Relaxed structures from a DFT study of SiC (P63mc); 4H polytype, in shear on (11-22) along [11-2-3]

They can include metastable forms, forms that only their symmetry keeps from distorting, and reference structures, such as a clean host or a free molecule. Many lattices were held, and may come from another functional.

The crystal (SiC), relaxed in r2SCAN with its shear strain held at 1.4% and its other strains free:
{"group": "Cc", "cell": {"a": 3.087, "b": 5.327, "c": 10.045, "beta": 90.73}, "sites": [["C", "4a", 0.4994, 0.1662, 0.4381], ["C", "4a", 0.4996, 0.5, 0.6874], ["Si", "4a", 0.0005, 0.0002, 0.9997], ["Si", "4a", 0.0005, 0.3336, 0.7498]]}

The crystal (SiC), relaxed in r2SCAN with its shear strain held at 3.5% and its other strains free:
{"group": "Cc", "cell": {"a": 3.103, "b": 5.324, "c": 10.0, "beta": 91.81}, "sites": [["C", "4a", 0.4985, 0.1656, 0.4382], ["C", "4a", 0.4991, 0.4998, 0.6875], ["Si", "4a", 0.0011, 0.0004, 0.9996], ["Si", "4a", 0.0012, 0.3338, 0.7497]]}

The crystal (SiC), relaxed in r2SCAN with its shear strain held at 7% and its other strains free:
{"group": "Cc", "cell": {"a": 3.134, "b": 5.32, "c": 9.923, "beta": 93.55}, "sites": [["C", "4a", 0.4973, 0.1657, 0.4385], ["C", "4a", 0.4984, 0.4994, 0.6878], ["Si", "4a", 0.0022, 0.0002, 0.4993], ["Si", "4a", 0.0022, 0.3339, 0.7495]]}

The crystal (SiC), relaxed in r2SCAN with its shear strain held at 10.5% and its other strains free:
{"group": "Cc", "cell": {"a": 3.171, "b": 5.318, "c": 9.839, "beta": 95.19}, "sites": [["C", "4a", 0.4964, 0.1658, 0.4388], ["C", "4a", 0.4981, 0.499, 0.6881], ["Si", "4a", 0.0028, 0.3337, 0.7491], ["Si", "4a", 0.0028, 0.0006, 0.499]]}

The crystal (SiC), relaxed in r2SCAN with its shear strain held at 14% and its other strains free:
{"group": "Cc", "cell": {"a": 3.212, "b": 5.318, "c": 9.752, "beta": 96.74}, "sites": [["C", "4a", 0.4956, 0.1662, 0.4392], ["C", "4a", 0.4981, 0.4981, 0.6884], ["Si", "4a", 0.003, 0.3328, 0.7489], ["Si", "4a", 0.0033, 0.0013, 0.4985]]}

The crystal (SiC), relaxed in r2SCAN with its shear strain held at 17.5% and its other strains free:
{"group": "Cc", "cell": {"a": 3.26, "b": 5.316, "c": 9.661, "beta": 98.18}, "sites": [["C", "4a", 0.4954, 0.1673, 0.4396], ["C", "4a", 0.4984, 0.4975, 0.6888], ["Si", "4a", 0.0027, 0.3322, 0.7485], ["Si", "4a", 0.0034, 0.0026, 0.4981]]}

The crystal (SiC), relaxed in r2SCAN with its shear strain held at 21% and its other strains free:
{"group": "Cc", "cell": {"a": 3.316, "b": 5.322, "c": 9.556, "beta": 99.39}, "sites": [["C", "4a", 0.4957, 0.1684, 0.4404], ["C", "4a", 0.4994, 0.4967, 0.6892], ["Si", "4a", 0.0015, 0.3311, 0.7482], ["Si", "4a", 0.0034, 0.0034, 0.4972]]}

The crystal (SiC), relaxed in r2SCAN with its shear strain held at 24.5% and its other strains free:
{"group": "Cc", "cell": {"a": 3.384, "b": 5.318, "c": 9.447, "beta": 100.23}, "sites": [["C", "4a", 0.1956, 0.4181, 0.941], ["C", "4a", 0.4375, 0.2529, 0.6898], ["Si", "4a", 0.2446, 0.2464, 0.4966], ["Si", "4a", 0.4973, 0.0813, 0.2477]]}

The crystal (SiC), relaxed in r2SCAN with its shear strain held at 28% and its other strains free:
{"group": "Cc", "cell": {"a": 3.461, "b": 5.313, "c": 9.309, "beta": 100.23}, "sites": [["C", "4a", 0.1969, 0.417, 0.9419], ["C", "4a", 0.4348, 0.2514, 0.6904], ["Si", "4a", 0.245, 0.2466, 0.4955], ["Si", "4a", 0.4983, 0.0827, 0.2472]]}

The crystal (SiC), relaxed in r2SCAN with its shear strain held at 29.75% and its other strains free:
{"group": "Cc", "cell": {"a": 3.525, "b": 5.276, "c": 9.245, "beta": 100.92}, "sites": [["C", "4a", 0.0104, 0.006, 0.6909], ["C", "4a", 0.4918, 0.1588, 0.4429], ["Si", "4a", 0.4986, 0.4989, 0.4944], ["Si", "4a", 0.4992, 0.1583, 0.2468]]}

The crystal (SiC), relaxed in r2SCAN with its shear strain held at 35% and its other strains free:
{"group": "Cc", "cell": {"a": 3.864, "b": 4.88, "c": 7.834, "beta": 91.53}, "sites": [["C", "4a", 0.0017, 0.0547, 0.7147], ["C", "4a", 0.4982, 0.0542, 0.4727], ["Si", "4a", 0.001, 0.4438, 0.7163], ["Si", "4a", 0.4991, 0.4432, 0.4713]]}

The crystal (SiC), relaxed in r2SCAN with its shear strain held at 33.25% and its other strains free:
{"group": "Cc", "cell": {"a": 3.656, "b": 5.189, "c": 9.018, "beta": 100.1}, "sites": [["C", "4a", 0.02, 0.0276, 0.6915], ["C", "4a", 0.4834, 0.1379, 0.4458], ["Si", "4a", 0.0016, 0.3678, 0.7459], ["Si", "4a", 0.4951, 0.4869, 0.4918]]}

The crystal (SiC), relaxed in r2SCAN with its shear strain held at 31.5% and its other strains free:
{"group": "Cc", "cell": {"a": 3.582, "b": 5.251, "c": 9.157, "beta": 100.79}, "sites": [["C", "4a", 0.015, 0.0128, 0.6912], ["C", "4a", 0.4885, 0.1528, 0.4439], ["Si", "4a", 0.4966, 0.4957, 0.4933], ["Si", "4a", 0.4998, 0.1504, 0.2465]]}

The crystal (SiC), relaxed in PBEsol with its shear strain held at 1.4% and its other strains free:
{"group": "Cc", "cell": {"a": 3.09, "b": 5.332, "c": 10.053, "beta": 90.73}, "sites": [["C", "4a", 0.4993, 0.1661, 0.4381], ["C", "4a", 0.4995, 0.5, 0.6874], ["Si", "4a", 0.0006, 0.0002, 0.9997], ["Si", "4a", 0.0006, 0.3336, 0.7498]]}

The crystal (SiC), relaxed in PBEsol with its shear strain held at 3.5% and its other strains free:
{"group": "Cc", "cell": {"a": 3.106, "b": 5.33, "c": 10.008, "beta": 91.81}, "sites": [["C", "4a", 0.4983, 0.1656, 0.4383], ["C", "4a", 0.4989, 0.4998, 0.6876], ["Si", "4a", 0.0013, 0.0004, 0.9995], ["Si", "4a", 0.0014, 0.3338, 0.7496]]}

The crystal (SiC), relaxed in PBEsol with its shear strain held at 7% and its other strains free:
{"group": "Cc", "cell": {"a": 3.137, "b": 5.326, "c": 9.931, "beta": 93.56}, "sites": [["C", "4a", 0.4968, 0.1652, 0.4386], ["C", "4a", 0.4981, 0.4992, 0.6879], ["Si", "4a", 0.0024, 0.0001, 0.9992], ["Si", "4a", 0.0027, 0.3338, 0.7494]]}

The crystal (SiC), relaxed in PBEsol with its shear strain held at 10.5% and its other strains free:
{"group": "Cc", "cell": {"a": 3.172, "b": 5.324, "c": 9.847, "beta": 95.22}, "sites": [["C", "4a", 0.4957, 0.1655, 0.4389], ["C", "4a", 0.4975, 0.4988, 0.6882], ["Si", "4a", 0.0033, 0.0007, 0.4988], ["Si", "4a", 0.0034, 0.3338, 0.7491]]}

The crystal (SiC), relaxed in PBEsol with its shear strain held at 14% and its other strains free:
{"group": "Cc", "cell": {"a": 3.212, "b": 5.322, "c": 9.76, "beta": 96.8}, "sites": [["C", "4a", 0.4947, 0.1664, 0.4394], ["C", "4a", 0.4972, 0.4978, 0.6886], ["Si", "4a", 0.004, 0.0019, 0.4983], ["Si", "4a", 0.0041, 0.333, 0.7487]]}

The crystal (SiC), relaxed in PBEsol with its shear strain held at 17.5% and its other strains free:
{"group": "Cc", "cell": {"a": 3.26, "b": 5.323, "c": 9.662, "beta": 98.2}, "sites": [["C", "4a", 0.4943, 0.1673, 0.44], ["C", "4a", 0.4975, 0.4968, 0.6891], ["Si", "4a", 0.0039, 0.3322, 0.7483], ["Si", "4a", 0.0043, 0.0031, 0.4976]]}

The crystal (SiC), relaxed in PBEsol with its shear strain held at 21% and its other strains free:
{"group": "Cc", "cell": {"a": 3.314, "b": 5.323, "c": 9.557, "beta": 99.46}, "sites": [["C", "4a", 0.4942, 0.1684, 0.4406], ["C", "4a", 0.4981, 0.4957, 0.6896], ["Si", "4a", 0.0033, 0.3312, 0.7478], ["Si", "4a", 0.0044, 0.0045, 0.4969]]}

The crystal (SiC), relaxed in PBEsol with its shear strain held at 24.5% and its other strains free:
{"group": "Cc", "cell": {"a": 3.382, "b": 5.317, "c": 9.432, "beta": 100.25}, "sites": [["C", "4a", 0.1971, 0.4173, 0.9415], ["C", "4a", 0.4409, 0.2548, 0.6905], ["Si", "4a", 0.2421, 0.2455, 0.4961], ["Si", "4a", 0.4949, 0.0813, 0.247]]}

The crystal (SiC), relaxed in PBEsol with its shear strain held at 28% and its other strains free:
{"group": "Cc", "cell": {"a": 3.474, "b": 5.284, "c": 9.27, "beta": 100.66}, "sites": [["C", "4a", 0.0024, 0.002, 0.1918], ["C", "4a", 0.4933, 0.1601, 0.443], ["Si", "4a", 0.002, 0.337, 0.746], ["Si", "4a", 0.0023, 0.0008, 0.4942]]}

The crystal (SiC), relaxed in PBEsol with its shear strain held at 31.5% and its other strains free:
{"group": "Cc", "cell": {"a": 3.669, "b": 5.067, "c": 8.803, "beta": 97.62}, "sites": [["C", "4a", 0.0061, 0.0363, 0.6947], ["C", "4a", 0.4875, 0.1077, 0.4494], ["Si", "4a", 0.0067, 0.3937, 0.7408], ["Si", "4a", 0.4997, 0.4699, 0.4901]]}

The crystal (SiC), relaxed in PBEsol with its shear strain held at 28.88% and its other strains free:
{"group": "Cc", "cell": {"a": 3.519, "b": 5.24, "c": 9.183, "beta": 100.13}, "sites": [["C", "4a", 0.0046, 0.0054, 0.6925], ["C", "4a", 0.4913, 0.1504, 0.444], ["Si", "4a", 0.0009, 0.0049, 0.9933], ["Si", "4a", 0.0033, 0.3474, 0.7453]]}

The crystal (SiC), relaxed in PBEsol with its shear strain held at 30.63% and its other strains free:
{"group": "Cc", "cell": {"a": 3.604, "b": 5.16, "c": 9.013, "beta": 99.13}, "sites": [["C", "4a", 0.0084, 0.0194, 0.6936], ["C", "4a", 0.4874, 0.1317, 0.4462], ["Si", "4a", 0.006, 0.3677, 0.7438], ["Si", "4a", 0.4981, 0.4842, 0.4915]]}

The crystal (SiC), relaxed in PBEsol with its shear strain held at 29.75% and its other strains free:
{"group": "Cc", "cell": {"a": 3.554, "b": 5.214, "c": 9.12, "beta": 99.87}, "sites": [["C", "4a", 0.0069, 0.0105, 0.6929], ["C", "4a", 0.4892, 0.1444, 0.4447], ["Si", "4a", 0.0045, 0.3545, 0.7449], ["Si", "4a", 0.4995, 0.4918, 0.4926]]}

The crystal (SiC), relaxed in RPBE with its shear strain held at 1.4% and its other strains free:
{"group": "Cc", "cell": {"a": 3.118, "b": 5.381, "c": 10.143, "beta": 90.73}, "sites": [["C", "4a", 0.4994, 0.1663, 0.4381], ["C", "4a", 0.4996, 0.5, 0.6874], ["Si", "4a", 0.0005, 0.0001, 0.9997], ["Si", "4a", 0.0005, 0.3336, 0.7498]]}

The crystal (SiC), relaxed in RPBE with its shear strain held at 3.5% and its other strains free:
{"group": "Cc", "cell": {"a": 3.135, "b": 5.377, "c": 10.098, "beta": 91.8}, "sites": [["C", "4a", 0.4985, 0.1657, 0.4382], ["C", "4a", 0.4991, 0.4998, 0.6876], ["Si", "4a", 0.0012, 0.0002, 0.9996], ["Si", "4a", 0.0013, 0.3338, 0.7497]]}

The crystal (SiC), relaxed in RPBE with its shear strain held at 7% and its other strains free:
{"group": "Cc", "cell": {"a": 3.166, "b": 5.374, "c": 10.019, "beta": 93.54}, "sites": [["C", "4a", 0.4972, 0.1653, 0.4385], ["C", "4a", 0.4984, 0.4995, 0.6878], ["Si", "4a", 0.0021, 0.0002, 0.9992], ["Si", "4a", 0.0023, 0.3339, 0.7494]]}

The crystal (SiC), relaxed in RPBE with its shear strain held at 10.5% and its other strains free:
{"group": "Cc", "cell": {"a": 3.202, "b": 5.373, "c": 9.933, "beta": 95.19}, "sites": [["C", "4a", 0.4961, 0.1658, 0.4388], ["C", "4a", 0.4981, 0.4987, 0.6882], ["Si", "4a", 0.0028, 0.0006, 0.4989], ["Si", "4a", 0.003, 0.3334, 0.7491]]}

The crystal (SiC), relaxed in RPBE with its shear strain held at 14% and its other strains free:
{"group": "Cc", "cell": {"a": 3.244, "b": 5.372, "c": 9.843, "beta": 96.73}, "sites": [["C", "4a", 0.4956, 0.1662, 0.4392], ["C", "4a", 0.498, 0.4981, 0.6885], ["Si", "4a", 0.0031, 0.3329, 0.7489], ["Si", "4a", 0.0034, 0.0012, 0.4984]]}

The crystal (SiC), relaxed in RPBE with its shear strain held at 17.5% and its other strains free:
{"group": "Cc", "cell": {"a": 3.294, "b": 5.371, "c": 9.747, "beta": 98.12}, "sites": [["C", "4a", 0.4957, 0.167, 0.4397], ["C", "4a", 0.4981, 0.4975, 0.6889], ["Si", "4a", 0.0023, 0.3322, 0.7485], ["Si", "4a", 0.0039, 0.0022, 0.4978]]}

The crystal (SiC), relaxed in RPBE with its shear strain held at 21% and its other strains free:
{"group": "Cc", "cell": {"a": 3.35, "b": 5.372, "c": 9.645, "beta": 99.37}, "sites": [["C", "4a", 0.4954, 0.1678, 0.4403], ["C", "4a", 0.4995, 0.4965, 0.6893], ["Si", "4a", 0.0017, 0.3311, 0.7481], ["Si", "4a", 0.0033, 0.0031, 0.4972]]}

The crystal (SiC), relaxed in RPBE with its shear strain held at 24.5% and its other strains free:
{"group": "Cc", "cell": {"a": 3.418, "b": 5.37, "c": 9.535, "beta": 100.29}, "sites": [["C", "4a", 0.1963, 0.4174, 0.9411], ["C", "4a", 0.4377, 0.2537, 0.6899], ["Si", "4a", 0.2444, 0.2467, 0.4964], ["Si", "4a", 0.4967, 0.0809, 0.2476]]}

The crystal (SiC), relaxed in RPBE with its shear strain held at 28% and its other strains free:
{"group": "Cc", "cell": {"a": 3.501, "b": 5.356, "c": 9.395, "beta": 100.48}, "sites": [["C", "4a", 0.1978, 0.4148, 0.9422], ["C", "4a", 0.4353, 0.2515, 0.6907], ["Si", "4a", 0.2444, 0.2477, 0.4952], ["Si", "4a", 0.4974, 0.0837, 0.2469]]}

The crystal (SiC), relaxed in RPBE with its shear strain held at 31.5% and its other strains free:
{"group": "Cc", "cell": {"a": 3.629, "b": 5.285, "c": 9.203, "beta": 100.39}, "sites": [["C", "4a", 0.0133, 0.0125, 0.6921], ["C", "4a", 0.4893, 0.1484, 0.4445], ["Si", "4a", 0.0003, 0.3519, 0.7458], ["Si", "4a", 0.4971, 0.4932, 0.4927]]}

The crystal (SiC), relaxed in RPBE with its shear strain held at 29.75% and its other strains free:
{"group": "Cc", "cell": {"a": 3.566, "b": 5.316, "c": 9.297, "beta": 100.65}, "sites": [["C", "4a", 0.0093, 0.0065, 0.6914], ["C", "4a", 0.4912, 0.1559, 0.4434], ["Si", "4a", 0.0005, 0.3442, 0.7463], ["Si", "4a", 0.499, 0.4975, 0.4939]]}

The crystal (SiC), relaxed in RPBE with its shear strain held at 35% and its other strains free:
{"group": "Cc", "cell": {"a": 3.903, "b": 4.916, "c": 7.92, "beta": 91.57}, "sites": [["C", "4a", 0.0017, 0.0535, 0.7153], ["C", "4a", 0.4984, 0.0531, 0.4723], ["Si", "4a", 0.0012, 0.4439, 0.7161], ["Si", "4a", 0.4987, 0.4436, 0.4714]]}

The crystal (SiC), relaxed in RPBE with its shear strain held at 33.25% and its other strains free:
{"group": "Cc", "cell": {"a": 3.858, "b": 4.935, "c": 7.996, "beta": 91.59}, "sites": [["C", "4a", 0.0019, 0.0573, 0.7147], ["C", "4a", 0.4981, 0.0574, 0.4727], ["Si", "4a", 0.0014, 0.4452, 0.7163], ["Si", "4a", 0.4986, 0.4455, 0.4713]]}

The crystal (SiC), relaxed in RPBE with its shear strain held at 32.37% and its other strains free:
{"group": "Cc", "cell": {"a": 3.674, "b": 5.23, "c": 9.077, "beta": 99.66}, "sites": [["C", "4a", 0.0142, 0.0239, 0.6926], ["C", "4a", 0.4854, 0.1352, 0.4461], ["Si", "4a", 0.0035, 0.3678, 0.7447], ["Si", "4a", 0.4969, 0.4854, 0.4917]]}
